Relaxed structures from a DFT study of C on Si's site next to Zr on Si's site in SiO2 (P3221)

They can include metastable forms, forms that only their symmetry keeps from distorting, and reference structures, such as a clean host or a free molecule. Many lattices were held, and may come from another functional. Learned potentials proposed many of the starting structures, and made any amorphous part.

A supercell with the defect (1 C, 96 O, 46 Si and 1 Zr atoms), relaxed in r2SCAN:
144
Lattice="-12.2981 4.2602 0 -2.4596 -12.7805 0 7.3788 4.2602 10.8321" pbc="T T T"
Si -3.553 -6.344 0.044
Si -1.209 -1.974 0.049
Si -8.557 2.273 0
O -11.892 -6.089 0.309
O -4.657 -10.273 0.382
O -7.068 -6.044 0.603
O -9.535 -1.735 0.632
O -7.099 2.5 0.647
O -2.146 -5.977 0.739
O -4.642 -1.706 0.661
O -12.046 2.532 0.69
O -13.89 -6.919 0.889
O -7.089 -2.515 1.142
O -4.629 1.757 1.105
O -4.615 -6.801 1.173
O -9.538 -6.711 1.159
O -11.982 -2.485 1.17
O -2.21 -2.503 1.2
O -9.562 1.768 1.157
Zr -3.395 -10.97 1.664
Si -11.052 -6.484 1.675
Si -6.09 -6.573 1.779
Si -8.542 -2.265 1.795
Si -3.688 -2.314 1.818
Si -11.004 2.03 1.823
Si -6.077 1.971 1.786
Si -1.12 -6.505 1.867
O -4.235 -3.75 2.314
O -6.62 -7.972 2.383
O -11.525 -7.839 2.411
O -9.076 -3.646 2.43
O -6.581 0.573 2.418
O -1.655 -7.872 2.529
O 0.802 -3.616 2.478
O -1.733 0.229 2.455
O -11.069 -5.294 2.786
O -6.055 -5.491 2.985
O -1.026 -5.402 3.039
O -8.459 -1.163 2.976
O 1.392 -1.096 2.974
O -6.009 3.06 2.979
O -3.44 -9.683 3.111
O -3.696 -1.328 3.105
Si -10.071 -4.263 3.546
Si -7.516 -8.57 3.587
Si -5.118 -4.307 3.552
Si -7.508 -0.022 3.606
Si -9.945 4.297 3.606
Si -2.569 -8.481 3.72
Si -0.106 -4.24 3.657
Si -2.725 -0.16 3.663
O -6.027 -3.13 4.174
O -8.431 1.142 4.237
O -3.593 1.099 4.191
O 1.405 1.187 4.249
O -8.424 -7.42 4.25
O -3.569 -7.373 4.328
O -10.92 -3.09 4.264
O -1.066 -3.1 4.271
O -9.187 -4.979 4.696
O -4.141 -4.845 4.722
O -4.105 3.603 4.741
O -8.988 3.65 4.747
O 0.853 -4.836 4.816
O -6.58 -0.642 4.781
O -1.593 -9.066 4.876
O -1.822 -0.656 4.906
Si -8.547 -6.284 5.388
Si -3.637 -6.199 5.435
Si 1.334 -6.245 5.448
Si -6.054 -2.049 5.378
Si -8.511 2.247 5.415
Si -3.602 2.209 5.374
Si 1.348 2.285 5.448
Si -1.165 -2.014 5.46
O -2.159 -5.978 6.031
O -7.112 -5.935 6.049
O -4.592 -1.839 6.033
O 0.303 -1.702 6.041
O -2.126 2.426 5.983
O -9.517 -1.773 6.135
O -7.075 2.39 6.134
O 2.82 2.466 6.074
O -7.056 -2.597 6.524
O 2.739 -2.498 6.546
O 0.293 -6.73 6.587
O -4.645 -6.613 6.631
O -2.109 -2.578 6.638
O -4.581 1.739 6.573
O 0.339 1.767 6.6
O -7.036 5.954 6.582
Si -1.179 -6.499 7.202
Si -6.119 -6.386 7.25
Si -8.47 -2.316 7.245
Si -3.584 -2.283 7.221
Si 1.286 -2.259 7.195
Si 3.809 1.93 7.234
Si -1.146 1.995 7.192
Si -6.017 1.954 7.28
O -1.701 -7.885 7.84
O 0.72 -3.641 7.804
O 3.263 0.543 7.845
O -9.038 -3.685 7.891
O -4.068 -3.675 7.87
O -1.652 0.629 7.874
O -4.157 5.008 7.909
O -6.41 0.573 8.028
O -3.533 -1.115 8.336
O -1.139 3.159 8.318
O 4.032 -5.494 8.425
O -1.179 -5.373 8.359
O -6.081 -5.242 8.406
O 1.355 -1.174 8.388
O 3.881 3.026 8.419
O -5.961 3.148 8.372
Si 2.277 -8.535 9.031
Si -5.048 -4.173 9.047
Si -0.244 -4.216 8.971
Si 2.342 -0.071 9.024
Si -2.623 0.028 9.017
Si -5.081 4.321 9.043
Si -0.184 4.27 8.993
Si -7.313 -0.161 9.16
O 1.252 -7.4 9.557
O -1.151 -3.049 9.613
O -5.859 -2.858 9.573
O -3.559 1.188 9.644
O 1.453 1.087 9.705
O -6.048 5.442 9.699
O -1.098 5.422 9.661
O 4.039 -3.309 9.848
O 0.662 -4.856 10.138
O 3.301 -0.766 10.115
O 0.75 3.597 10.128
O -4.189 -4.852 10.23
O -1.692 -0.563 10.203
O -4.146 3.691 10.207
O 5.645 3.701 10.272
O -6.415 -0.821 10.374
Si 1.217 -6.254 10.708
C -5.822 -2.059 10.714
Si -1.167 -1.961 10.812
Si 1.302 2.248 10.818
Si -3.62 2.295 10.826
